Relaxed structures from a DFT study of Sn(NMe2)4 adsorbed on bare CoSi2(111), ending in a Si-Co-Si trilayer

They can include metastable forms and reference structures, such as a clean host or a free molecule. Learned potentials proposed many of the starting structures, and made any amorphous part.

A slab (C8Co27H24N4Si54Sn), relaxed in r2SCAN+rVV10 with the first 27 atoms held:
118
Lattice="11.2586 0 0 -5.6293 9.7502 0 0 0 32" pbc="T T F"
Si 0 0 5
Si 3.753 0 5
Si 7.506 0 5
Si -1.876 3.25 5
Si 1.876 3.25 5
Si 5.629 3.25 5
Si -3.753 6.5 5
Si 0 6.5 5
Si 3.753 6.5 5
Co 0 2.167 5.766
Co 3.753 2.167 5.766
Co 7.506 2.167 5.766
Co -1.876 5.417 5.766
Co 1.876 5.417 5.766
Co 5.629 5.417 5.766
Co -3.753 8.667 5.766
Co 0 8.667 5.766
Co 3.753 8.667 5.766
Si 1.876 1.083 6.532
Si 5.629 1.083 6.532
Si 9.382 1.083 6.532
Si 0 4.333 6.532
Si 3.753 4.333 6.532
Si 7.506 4.333 6.532
Si -1.876 7.583 6.532
Si 1.876 7.583 6.532
Si 5.629 7.583 6.532
Si 3.782 2.119 8.047
Si 7.507 2.15 8.038
Si 0.009 2.166 8.049
Si -1.864 5.429 8.038
Si 5.609 5.4 8.033
Si 1.853 5.459 8.046
Si -3.734 8.664 8.039
Si -0.002 8.664 8.033
Si 3.742 8.671 8.037
Co 1.899 1.074 8.844
Co 0.008 4.346 8.844
Co 3.714 4.305 8.8
Co 7.501 4.331 8.81
Co -1.864 7.586 8.841
Co 5.628 7.572 8.809
Co 5.679 1.046 8.914
Co 9.373 1.073 8.864
Co 1.872 7.638 8.912
Si -1.878 3.252 9.524
Si 5.62 3.251 9.506
Si 3.752 6.483 9.5
Si -5.622 9.741 9.527
Si 1.845 3.225 9.625
Si -3.739 6.502 9.57
Si 0.006 6.51 9.646
Si -1.857 9.742 9.649
Si 7.542 0.015 9.773
Si 1.891 1.047 11.14
Si -0.014 4.343 11.14
Si 3.656 4.264 11.079
Si 7.468 4.334 11.098
Si 5.625 7.534 11.095
Si -1.857 7.586 11.121
Si 5.72 1.033 11.247
Si 9.412 1.087 11.166
Si 1.888 7.673 11.244
Co 5.55 3.241 11.746
Co 3.715 6.419 11.736
Co 9.341 3.265 11.784
Co 5.634 9.691 11.787
Co 0.025 6.534 11.945
Co 7.496 6.485 11.857
Co 1.791 3.19 11.953
Co -1.827 9.739 11.951
Co 7.664 0.084 12.285
Si 5.593 5.39 12.396
Si 3.701 2.166 12.511
Si -1.868 5.443 12.462
Si 1.857 5.36 12.498
Si -3.722 8.649 12.475
Si -0.097 2.094 12.615
Si 3.894 8.472 12.646
Si 7.413 2.373 12.662
Si 0.024 8.672 12.67
N -0.543 1.864 14.486
N 7.245 2.646 14.498
N 4.027 8.197 14.483
H 0.796 0.238 14.643
Sn 8.716 0.674 14.582
H -1.398 3.791 14.603
H 8.128 4.578 14.551
H 6.143 8.108 14.599
H 5.869 1.04 14.749
H 1.968 7.69 14.663
H 3.088 6.336 14.834
H 5.159 2.653 14.863
H 0.313 3.719 15.015
H 6.434 4.529 15.002
H 5.316 6.623 15.041
C 6.044 2.056 15.111
C -0.647 3.204 15.118
C 7.384 3.985 15.076
C 2.938 7.396 15.069
C 5.263 7.717 15.103
C 0.554 1.147 15.184
H 1.445 1.781 15.193
H 7.653 3.903 16.134
H 0.27 0.905 16.21
H 6.168 2.042 16.196
H -0.898 3.122 16.176
H 2.943 7.528 16.152
H 5.272 8.007 16.159
H 1.058 9.021 16.276
N 8.454 0.391 16.618
C 1.599 9.515 17.084
H 9.98 1.625 17.385
H 6.537 0.487 17.544
C 8.986 1.263 17.64
H 1.824 8.757 17.849
H 8.346 2.137 17.853
H 9.083 0.705 18.583

A slab (C8Co27H24N4Si54Sn), relaxed in r2SCAN+rVV10 with the first 27 atoms held:
118
Lattice="11.2586 0 0 -5.6293 9.7502 0 0 0 32" pbc="T T F"
Si 0 0 5
Si 3.753 0 5
Si 7.506 0 5
Si -1.876 3.25 5
Si 1.876 3.25 5
Si 5.629 3.25 5
Si -3.753 6.5 5
Si 0 6.5 5
Si 3.753 6.5 5
Co 0 2.167 5.766
Co 3.753 2.167 5.766
Co 7.506 2.167 5.766
Co -1.876 5.417 5.766
Co 1.876 5.417 5.766
Co 5.629 5.417 5.766
Co -3.753 8.667 5.766
Co 0 8.667 5.766
Co 3.753 8.667 5.766
Si 1.876 1.083 6.532
Si 5.629 1.083 6.532
Si 9.382 1.083 6.532
Si 0 4.333 6.532
Si 3.753 4.333 6.532
Si 7.506 4.333 6.532
Si -1.876 7.583 6.532
Si 1.876 7.583 6.532
Si 5.629 7.583 6.532
Si 0.014 2.149 8.039
Si 7.518 2.116 8.047
Si 3.74 2.151 8.046
Si -1.876 5.417 8.039
Si 1.886 5.422 8.035
Si 5.597 5.45 8.046
Si -3.758 8.675 8.038
Si 0.01 8.659 8.037
Si 3.746 8.659 8.034
Co 5.635 1.061 8.83
Co 0.011 4.329 8.832
Co 3.745 4.336 8.83
Co 7.48 4.317 8.792
Co -1.875 7.584 8.837
Co 1.881 7.578 8.836
Co 1.859 1.065 8.88
Co 9.425 1.051 8.904
Co 5.622 7.629 8.893
Si -1.879 3.254 9.464
Si 7.501 6.493 9.5
Si 1.878 3.24 9.607
Si 5.609 3.23 9.579
Si 0.013 6.501 9.602
Si 3.754 6.5 9.634
Si -1.877 9.744 9.612
Si 1.885 9.735 9.632
Si 0.03 0.003 9.768
Si 5.624 1.036 11.108
Si 0.022 4.325 11.136
Si 3.73 4.324 11.111
Si 7.462 4.294 11.068
Si -1.862 7.577 11.138
Si 1.885 7.569 11.12
Si 9.468 1.023 11.232
Si 1.875 1.063 11.185
Si 5.646 7.646 11.217
Co 9.35 3.231 11.699
Co 7.495 6.448 11.744
Co 1.859 3.23 11.9
Co 5.607 3.219 11.875
Co 0.01 6.489 11.897
Co 3.771 6.51 11.926
Co -1.889 9.716 11.908
Co 1.91 9.732 11.926
Co 0.091 0.025 12.279
Si 7.472 2.154 12.425
Si -1.887 5.385 12.383
Si 5.613 5.368 12.444
Si 3.755 2.142 12.504
Si 0.031 8.664 12.546
Si 1.902 5.42 12.55
Si 3.746 8.646 12.608
Si -0.07 2.305 12.716
Si -3.653 8.509 12.734
N -0.406 2.538 14.518
N -3.573 8.133 14.548
H 9.111 1.317 14.585
H 5.922 6.966 14.603
H 8.805 3.062 14.721
H -1.617 7.326 14.708
Sn 0.607 0.327 14.813
H 1.028 4.061 14.812
H 2.597 2.775 14.9
H 7.412 6.05 14.889
C 9.491 2.253 15
H -0.647 4.575 15.04
H -1.743 9.072 15.011
C 6.904 7.004 15.075
H 4.078 7.848 15.131
C 0.061 3.75 15.196
C -2.239 8.113 15.155
H 3.905 1.899 15.691
C 2.868 2.255 15.817
H 2.969 8.898 16.015
N 1.951 1.183 16.11
H 9.508 2.17 16.088
C 3.953 8.4 16.064
H 6.76 7.141 16.15
H -2.333 7.908 16.222
H 0.146 3.552 16.268
N 5.033 9.327 16.295
H 2.878 2.996 16.633
H 3.901 7.656 16.873
H 3.424 0.182 17.263
C 2.361 0.466 17.298
H -3.86 9.312 17.443
C 10.473 0.293 17.539
H 9.444 0.675 17.632
H -0.101 1.137 17.617
H 2.23 1.094 18.194
H 5.016 9.386 18.405

A slab (C8Co27H24N4Si54Sn), relaxed in r2SCAN+rVV10 with the first 27 atoms held:
118
Lattice="11.2586 0 0 -5.6293 9.7502 0 0 0 32" pbc="T T F"
Si 0 0 5
Si 3.753 0 5
Si 7.506 0 5
Si -1.876 3.25 5
Si 1.876 3.25 5
Si 5.629 3.25 5
Si -3.753 6.5 5
Si 0 6.5 5
Si 3.753 6.5 5
Co 0 2.167 5.766
Co 3.753 2.167 5.766
Co 7.506 2.167 5.766
Co -1.876 5.417 5.766
Co 1.876 5.417 5.766
Co 5.629 5.417 5.766
Co -3.753 8.667 5.766
Co 0 8.667 5.766
Co 3.753 8.667 5.766
Si 1.876 1.083 6.532
Si 5.629 1.083 6.532
Si 9.382 1.083 6.532
Si 0 4.333 6.532
Si 3.753 4.333 6.532
Si 7.506 4.333 6.532
Si -1.876 7.583 6.532
Si 1.876 7.583 6.532
Si 5.629 7.583 6.532
Si 0.015 2.182 8.031
Si 3.721 2.152 8.049
Si 7.513 2.16 8.04
Si -1.862 5.413 8.036
Si 1.888 5.414 8.026
Si 5.607 5.425 8.048
Si 0.008 8.673 8.039
Si 3.763 8.668 8.048
Si -3.764 8.677 8.051
Co 5.632 1.09 8.837
Co 9.408 1.084 8.825
Co 0.027 4.349 8.822
Co 3.747 4.312 8.827
Co 7.496 4.324 8.813
Co -1.869 7.59 8.828
Co 1.885 7.584 8.831
Co 1.839 1.064 8.926
Co 5.627 7.596 8.928
Si 3.76 0 9.549
Si 7.519 0.004 9.54
Si -1.868 3.265 9.531
Si -3.728 6.486 9.498
Si 1.874 3.245 9.646
Si 5.63 3.245 9.606
Si 0 6.506 9.608
Si 3.735 6.478 9.586
Si 5.598 9.747 9.724
Si 5.658 1.084 11.14
Si 9.348 1.166 11.085
Si 3.748 4.276 11.1
Si 7.479 4.35 11.11
Si 0.027 4.384 11.084
Si 1.868 7.541 11.121
Si -1.891 7.604 11.122
Si 1.762 1.057 11.257
Si 5.526 7.654 11.274
Co 3.728 0.032 11.805
Co -1.884 3.321 11.785
Co 7.444 6.552 11.757
Co 1.93 9.732 11.818
Co 5.655 3.222 11.919
Co 3.709 6.408 11.856
Co -0.024 6.522 11.924
Co 1.874 3.248 11.953
Co 11.05 0.039 12.144
Si -1.92 5.458 12.414
Si 0.002 8.693 12.433
Si 3.766 2.201 12.524
Si -0.035 2.335 12.534
Si 5.611 5.388 12.476
Si 7.553 2.175 12.582
Si 1.83 5.4 12.575
Si -3.798 8.668 12.639
Si 3.604 8.445 12.726
Sn 9.961 0.826 14.382
N 7.942 1.987 14.428
N -3.447 8.7 14.351
H 1.995 1.039 14.509
H 6.483 0.466 14.596
H -3.335 6.629 14.642
N 3.566 8.41 14.643
H -2.146 3.734 14.729
H 5.645 8.027 14.828
H 1.454 8.326 14.757
H 7.371 3.939 15.011
C 2.335 0.184 15.095
C 8.222 3.26 15.137
H 4.598 6.61 15.055
H 2.28 6.81 15.1
C -3.018 7.554 15.125
C 6.837 1.327 15.159
H -1.924 7.522 15.238
C 2.327 7.896 15.242
H 6.005 2.031 15.262
C 4.7 7.683 15.252
H 3.387 0.362 15.363
H 0.613 2.695 15.674
H 1.741 0.141 16.017
H -3.461 7.6 16.129
H 7.17 1.017 16.153
H 8.365 3.056 16.201
N 10.522 1.21 16.306
H 4.708 7.855 16.332
H 2.303 8.108 16.315
C 0.094 2.364 16.578
H -0.486 3.219 16.96
H 3.508 9.675 17.217
H 0.857 2.122 17.333
C 9.768 0.782 17.459
H 9.117 1.574 17.867
H 10.444 0.477 18.271

The free adsorbate (C8H24N4Sn), relaxed in r2SCAN+rVV10:
37
C8H24N4Sn
Sn 0.041 0.046 -0.045
C -1.14 -2.546 -1.09
N 0.016 -1.675 -1.118
C 1.259 -2.401 -1.28
H -1.082 -3.32 -0.307
H -1.248 -3.069 -2.05
H -2.055 -1.971 -0.925
H 2.103 -1.709 -1.312
H 1.251 -2.958 -2.227
H 1.446 -3.129 -0.474
C -0.916 -1.227 2.51
N 0.012 -0.255 1.968
C 0.22 0.869 2.858
H -1.036 -2.067 1.823
H -1.915 -0.809 2.717
H -0.532 -1.629 3.457
H 0.684 0.529 3.794
H 0.89 1.599 2.399
H -0.715 1.386 3.13
C -2.138 2.117 0.038
N -1.441 1.184 -0.82
C -2.231 0.75 -1.95
H -3.064 1.701 0.468
H -1.499 2.435 0.865
H -2.419 3.019 -0.524
H -3.187 0.285 -1.654
H -1.676 0.026 -2.549
H -2.477 1.605 -2.595
C 2.967 0.656 0.397
N 1.756 1.08 -0.272
C 2.004 1.802 -1.5
H 2.727 0.084 1.296
H 3.561 1.529 0.702
H 3.615 0.033 -0.241
H 1.061 2.108 -1.956
H 2.57 1.211 -2.239
H 2.588 2.711 -1.297

A slab (C8Co27H24N4Si54Sn), relaxed in rev-vdW-DF2 with the first 27 atoms held:
118
Lattice="11.3464 0 0 -5.6732 9.8263 0 0 0 32.2496" pbc="T T F"
Si 0 0 5.039
Si 3.782 0 5.039
Si 7.564 0 5.039
Si -1.891 3.275 5.039
Si 1.891 3.275 5.039
Si 5.673 3.275 5.039
Si -3.782 6.551 5.039
Si 0 6.551 5.039
Si 3.782 6.551 5.039
Co 0 2.184 5.811
Co 3.782 2.184 5.811
Co 7.565 2.184 5.811
Co -1.891 5.459 5.811
Co 1.891 5.459 5.811
Co 5.673 5.459 5.811
Co -3.782 8.735 5.811
Co 0 8.735 5.811
Co 3.782 8.735 5.811
Si 1.891 1.091 6.583
Si 5.673 1.091 6.583
Si 9.455 1.091 6.583
Si 0 4.367 6.583
Si 3.782 4.367 6.583
Si 7.564 4.367 6.583
Si -1.891 7.642 6.583
Si 1.891 7.642 6.583
Si 5.673 7.642 6.583
Si 3.814 2.128 8.11
Si 0.01 2.183 8.115
Si 7.565 2.166 8.102
Si 5.648 5.439 8.095
Si -1.882 5.471 8.101
Si 1.863 5.507 8.109
Si -3.764 8.728 8.101
Si -0.004 8.729 8.093
Si 3.771 8.738 8.101
Co 1.916 1.079 8.915
Co 9.449 1.082 8.935
Co 3.734 4.333 8.863
Co 0.007 4.383 8.915
Co 7.556 4.366 8.879
Co -1.88 7.643 8.914
Co 5.671 7.627 8.879
Co 5.727 1.048 8.991
Co 1.884 7.702 8.989
Si -1.895 3.28 9.608
Si 5.659 3.275 9.581
Si 3.778 6.529 9.575
Si -5.663 9.813 9.607
Si 1.854 3.246 9.703
Si -3.768 6.552 9.658
Si 0.004 6.561 9.732
Si -1.871 9.814 9.733
Si 7.605 0.016 9.859
Si 1.901 1.042 11.231
Si 3.672 4.288 11.163
Si -0.028 4.38 11.232
Si 7.516 4.367 11.185
Si -1.88 7.639 11.214
Si 5.662 7.582 11.182
Si 5.771 1.032 11.345
Si 9.485 1.095 11.255
Si 1.898 7.741 11.342
Co 5.578 3.26 11.834
Co 3.73 6.458 11.825
Co 9.402 3.286 11.888
Co 5.667 9.758 11.886
Co 1.788 3.205 12.043
Co 7.548 6.531 11.964
Co 0.022 6.589 12.046
Co -1.839 9.81 12.05
Co 7.74 0.095 12.41
Si 5.627 5.426 12.524
Si 3.717 2.183 12.636
Si 1.864 5.39 12.626
Si -1.888 5.485 12.604
Si -3.753 8.712 12.61
Si -0.106 2.107 12.729
Si 7.456 2.404 12.785
Si 3.925 8.517 12.766
Si 0.028 8.742 12.807
N -0.508 1.892 14.617
N 7.261 2.677 14.627
N 4.049 8.226 14.612
Sn 8.799 0.682 14.73
H -1.384 3.821 14.734
H 8.189 4.593 14.702
H 6.173 8.171 14.73
H 0.832 0.251 14.753
H 1.977 7.746 14.789
H 5.899 1.047 14.855
H 5.159 2.662 14.97
H 3.086 6.363 14.957
H 0.345 3.764 15.14
H 6.465 4.587 15.104
C 6.059 2.071 15.226
C -0.618 3.235 15.249
C 7.407 4.015 15.208
H 5.366 6.653 15.154
C 2.952 7.434 15.195
C 5.292 7.754 15.23
C 0.603 1.172 15.296
H 1.506 1.806 15.284
H 0.341 0.936 16.339
H 6.167 2.053 16.322
H -0.863 3.153 16.317
H 7.643 3.931 16.283
H 2.957 7.562 16.289
H 5.296 8.033 16.298
H 1.103 9.119 16.456
N 8.569 0.386 16.797
C 1.652 9.62 17.266
H 10.139 1.597 17.538
H 6.638 0.541 17.717
C 9.138 1.246 17.815
H 1.86 8.863 18.049
H 8.512 2.135 18.052
H 9.249 0.676 18.759

A slab (C8Co27H24N4Si54Sn), relaxed in vdW-DF2 with the first 27 atoms held:
118
Lattice="11.6053 0 0 -5.8027 10.0505 0 0 0 32.9856" pbc="T T F"
Si 0 0 5.154
Si 3.869 0 5.154
Si 7.737 0 5.154
Si -1.934 3.35 5.154
Si 1.934 3.35 5.154
Si 5.802 3.35 5.154
Si -3.869 6.7 5.154
Si 0 6.7 5.154
Si 3.869 6.7 5.154
Co 0 2.234 5.944
Co 3.869 2.234 5.944
Co 7.737 2.234 5.944
Co -1.934 5.584 5.944
Co 1.934 5.584 5.944
Co 5.802 5.584 5.944
Co -3.869 8.934 5.944
Co 0 8.934 5.944
Co 3.869 8.934 5.944
Si 1.934 1.116 6.733
Si 5.802 1.116 6.733
Si 9.671 1.116 6.733
Si 0 4.466 6.733
Si 3.869 4.466 6.733
Si 7.737 4.466 6.733
Si -1.934 7.817 6.733
Si 1.934 7.817 6.733
Si 5.802 7.817 6.733
Si 0.011 2.231 8.299
Si 3.912 2.167 8.293
Si 7.744 2.222 8.286
Si -1.928 5.585 8.281
Si 1.905 5.644 8.293
Si 5.773 5.559 8.28
Si -3.858 8.924 8.282
Si -0.007 8.926 8.279
Si 3.868 8.935 8.284
Co 1.959 1.103 9.115
Co 9.669 1.107 9.133
Co 3.81 4.426 9.056
Co 0.008 4.479 9.117
Co 7.732 4.464 9.089
Co -1.931 7.809 9.11
Co 5.802 7.801 9.091
Co 5.87 1.072 9.223
Co 1.933 7.886 9.216
Si -1.936 3.353 9.847
Si 5.786 3.363 9.783
Si 3.872 6.669 9.786
Si -5.79 10.038 9.841
Si 1.891 3.316 9.931
Si -3.855 6.698 9.878
Si -0.005 6.705 9.93
Si -1.923 10.027 9.928
Si 7.798 0.023 10.115
Si 3.738 4.369 11.42
Si 1.956 1.034 11.49
Si 9.741 1.134 11.493
Si -0.045 4.492 11.493
Si 7.676 4.454 11.462
Si 5.782 7.737 11.46
Si -1.94 7.793 11.469
Si 1.953 7.96 11.649
Si 5.96 1.029 11.661
Co 5.684 3.309 12.081
Co 3.792 6.584 12.084
Co 9.612 3.347 12.189
Co 7.716 6.667 12.228
Co 5.794 9.97 12.18
Co 1.805 3.256 12.316
Co 0.033 6.758 12.282
Co -1.849 10.022 12.28
Co 8.003 0.137 12.738
Si 5.745 5.537 12.808
Si 3.767 2.225 12.924
Si 1.889 5.477 12.922
Si -1.916 5.618 12.915
Si -3.815 8.908 12.913
Si -0.101 2.152 13.065
Si 7.592 2.493 13.138
Si 4.033 8.655 13.111
Si 0.058 8.95 13.133
N -0.415 1.973 14.993
N 7.362 2.756 14.995
N 4.137 8.361 14.987
H 8.371 4.631 15.127
H 6.266 8.385 15.137
H 0.92 0.315 15.168
Sn 9.047 0.697 15.22
H -1.328 3.896 15.175
H 2.065 7.861 15.216
H 5.991 1.13 15.26
H 5.249 2.732 15.384
H 3.171 6.49 15.386
H 0.402 3.877 15.535
H 6.65 4.713 15.504
H 5.531 6.835 15.546
H 1.621 1.864 15.649
C 6.149 2.149 15.617
C -0.538 3.325 15.649
C 7.554 4.097 15.603
C 3.038 7.556 15.602
C 5.41 7.923 15.62
C 0.715 1.249 15.679
H 0.46 1.045 16.721
H 6.274 2.13 16.703
H -0.753 3.216 16.713
H 7.773 3.982 16.671
H 3.059 7.701 16.685
H 5.393 8.201 16.679
H 1.328 9.358 17.102
N 8.942 0.4 17.375
C 1.847 9.934 17.869
H 10.516 1.647 18.053
H 6.966 0.679 18.207
C 9.511 1.345 18.344
H 8.904 2.257 18.489
H 2.019 9.269 18.728
H 9.591 0.855 19.325

A slab (C8Co27H24N4Si54Sn), relaxed in rev-vdW-DF2 with the first 27 atoms held:
118
Lattice="11.3464 0 0 -5.6732 9.8263 0 0 0 32.2496" pbc="T T F"
Si 0 0 5.039
Si 3.782 0 5.039
Si 7.564 0 5.039
Si -1.891 3.275 5.039
Si 1.891 3.275 5.039
Si 5.673 3.275 5.039
Si -3.782 6.551 5.039
Si 0 6.551 5.039
Si 3.782 6.551 5.039
Co 0 2.184 5.811
Co 3.782 2.184 5.811
Co 7.565 2.184 5.811
Co -1.891 5.459 5.811
Co 1.891 5.459 5.811
Co 5.673 5.459 5.811
Co -3.782 8.735 5.811
Co 0 8.735 5.811
Co 3.782 8.735 5.811
Si 1.891 1.091 6.583
Si 5.673 1.091 6.583
Si 9.455 1.091 6.583
Si 0 4.367 6.583
Si 3.782 4.367 6.583
Si 7.564 4.367 6.583
Si -1.891 7.642 6.583
Si 1.891 7.642 6.583
Si 5.673 7.642 6.583
Si 0.018 2.2 8.095
Si 3.752 2.163 8.112
Si 7.576 2.179 8.105
Si -1.877 5.456 8.101
Si 1.909 5.454 8.088
Si 5.655 5.47 8.111
Si -3.793 8.741 8.116
Si 0.008 8.738 8.102
Si 3.789 8.737 8.108
Co 5.682 1.097 8.907
Co 9.487 1.093 8.898
Co 3.782 4.339 8.893
Co 0.033 4.386 8.892
Co 7.555 4.362 8.885
Co -1.886 7.646 8.902
Co 1.9 7.64 8.902
Co 1.852 1.07 9.001
Co 5.664 7.661 8.985
Si 7.582 0.001 9.623
Si -1.879 3.294 9.61
Si -3.769 6.545 9.606
Si -1.882 9.825 9.629
Si 1.895 3.27 9.726
Si 5.681 3.269 9.684
Si 3.769 6.524 9.662
Si 0.002 6.558 9.693
Si 5.646 9.817 9.808
Si 5.719 1.078 11.23
Si 9.439 1.168 11.18
Si 3.795 4.294 11.187
Si 0.041 4.418 11.173
Si 7.552 4.389 11.2
Si 1.894 7.591 11.21
Si -1.893 7.653 11.218
Si 5.593 7.692 11.344
Si 1.786 1.05 11.351
Co 3.77 0.025 11.897
Co -1.885 3.34 11.879
Co 3.753 6.441 11.944
Co 7.523 6.6 11.887
Co 1.97 9.799 11.919
Co 5.717 3.237 12.01
Co 1.906 3.264 12.049
Co -0.008 6.566 12.026
Co 11.143 0.017 12.251
Si -0.019 2.354 12.645
Si 5.672 5.423 12.615
Si -1.917 5.491 12.563
Si 0.016 8.756 12.572
Si 3.816 2.209 12.651
Si 7.626 2.187 12.693
Si 1.858 5.434 12.704
Si 3.647 8.486 12.837
Si -3.809 8.73 12.768
Sn 10.048 0.828 14.515
N -3.459 8.786 14.493
H 2.017 1.061 14.621
N 7.975 2.015 14.556
H 6.543 0.456 14.714
H 9.131 3.783 14.832
H -3.304 6.708 14.78
N 3.612 8.437 14.768
H 5.702 8.066 14.947
H 1.492 8.383 14.883
H 7.379 3.969 15.148
C 2.367 0.208 15.222
H 4.658 6.628 15.162
H 2.3 6.838 15.216
C 6.868 1.341 15.275
C 8.247 3.294 15.26
C -3.013 7.645 15.273
H 6.008 2.03 15.351
H -1.911 7.638 15.4
C 4.751 7.709 15.37
C 2.366 7.932 15.366
H 3.428 0.395 15.484
H 0.591 2.744 15.787
H 1.775 0.177 16.155
H 7.187 1.051 16.288
H 8.414 3.097 16.33
H -3.47 7.677 16.282
H 2.345 8.138 16.449
N 10.62 1.233 16.459
H 4.76 7.869 16.461
C 0.079 2.416 16.706
H -0.522 3.272 17.079
H 3.578 9.753 17.386
H 0.857 2.203 17.467
C 9.866 0.807 17.617
H 9.192 1.598 18.015
H 10.551 0.529 18.444

A slab (C8Co27H24N4Si54Sn), relaxed in vdW-DF2 with the first 27 atoms held:
118
Lattice="11.6053 0 0 -5.8027 10.0505 0 0 0 32.9856" pbc="T T F"
Si 0 0 5.154
Si 3.869 0 5.154
Si 7.737 0 5.154
Si -1.934 3.35 5.154
Si 1.934 3.35 5.154
Si 5.802 3.35 5.154
Si -3.869 6.7 5.154
Si 0 6.7 5.154
Si 3.869 6.7 5.154
Co 0 2.234 5.944
Co 3.869 2.234 5.944
Co 7.737 2.234 5.944
Co -1.934 5.584 5.944
Co 1.934 5.584 5.944
Co 5.802 5.584 5.944
Co -3.869 8.934 5.944
Co 0 8.934 5.944
Co 3.869 8.934 5.944
Si 1.934 1.116 6.733
Si 5.802 1.116 6.733
Si 9.671 1.116 6.733
Si 0 4.466 6.733
Si 3.869 4.466 6.733
Si 7.737 4.466 6.733
Si -1.934 7.817 6.733
Si 1.934 7.817 6.733
Si 5.802 7.817 6.733
Si 0.023 2.244 8.296
Si 3.82 2.218 8.296
Si 7.753 2.222 8.278
Si -1.925 5.554 8.269
Si 1.944 5.59 8.267
Si 5.763 5.602 8.296
Si -3.888 8.938 8.299
Si 0.031 8.944 8.272
Si 3.884 8.937 8.308
Co 5.815 1.136 9.093
Co 9.7 1.126 9.109
Co 3.853 4.441 9.095
Co 7.707 4.443 9.067
Co 0.028 4.485 9.093
Co -1.911 7.804 9.061
Co 1.951 7.828 9.12
Co 1.893 1.072 9.341
Co 5.808 7.834 9.315
Si -3.816 6.66 9.726
Si -1.882 10.018 9.737
Si -1.941 3.383 9.839
Si 7.741 0.018 9.864
Si 5.795 3.346 9.922
Si -0.004 6.712 9.903
Si 3.825 6.666 9.93
Si 1.916 3.367 9.962
Si 11.508 0.005 10.095
Si 9.557 1.275 11.439
Si 3.818 4.404 11.443
Si -0.025 4.55 11.428
Si 7.649 4.554 11.438
Si -1.988 7.857 11.434
Si 5.779 1.117 11.479
Si 1.857 7.782 11.488
Si 5.567 7.94 11.749
Si 1.587 1.084 11.77
Co 3.694 0.095 12.018
Co 7.57 6.842 12.022
Co 7.751 0.016 12.225
Co 9.583 3.483 12.163
Co 5.799 3.33 12.303
Co 1.887 3.351 12.333
Co 3.74 6.579 12.266
Co -0.107 6.758 12.282
Co 11.143 0.054 12.614
Si -2.087 5.7 12.823
Si 3.865 2.301 12.949
Si 5.726 5.551 12.901
Si -0.128 9.013 12.857
Si 7.728 2.29 13.049
Si -0.118 2.534 13.04
Si 1.774 5.579 13.026
Si -3.957 8.95 13.057
Si 3.558 8.635 13.246
N -3.731 8.95 14.817
N 8.048 2.135 14.945
Sn 10.229 0.848 15.031
H 2.119 1.016 15.014
H 6.618 0.562 15.139
H -3.781 6.851 15.102
H 9.182 3.931 15.215
N 3.513 8.575 15.189
H 1.385 8.639 15.33
H 5.581 8.1 15.41
C 2.402 0.123 15.571
H 7.452 4.092 15.591
H 4.489 6.717 15.634
C -3.408 7.745 15.601
C 6.927 1.455 15.677
H 6.065 2.128 15.75
C 8.325 3.43 15.659
H 2.089 7.055 15.672
H -2.322 7.631 15.743
H 3.48 0.186 15.784
C 4.622 7.789 15.819
C 2.225 8.136 15.801
H 1.859 0.126 16.524
H 0.576 2.637 16.523
H -3.872 7.813 16.595
H 7.248 1.182 16.686
H 8.53 3.228 16.713
H 4.625 7.966 16.899
H 2.229 8.358 16.873
N 10.756 1.165 17.073
C -0.035 2.352 17.383
H -0.644 3.226 17.67
H 3.471 9.967 17.919
C 9.876 0.788 18.183
H 0.643 2.134 18.221
H 9.19 1.597 18.488
H 10.476 0.525 19.067
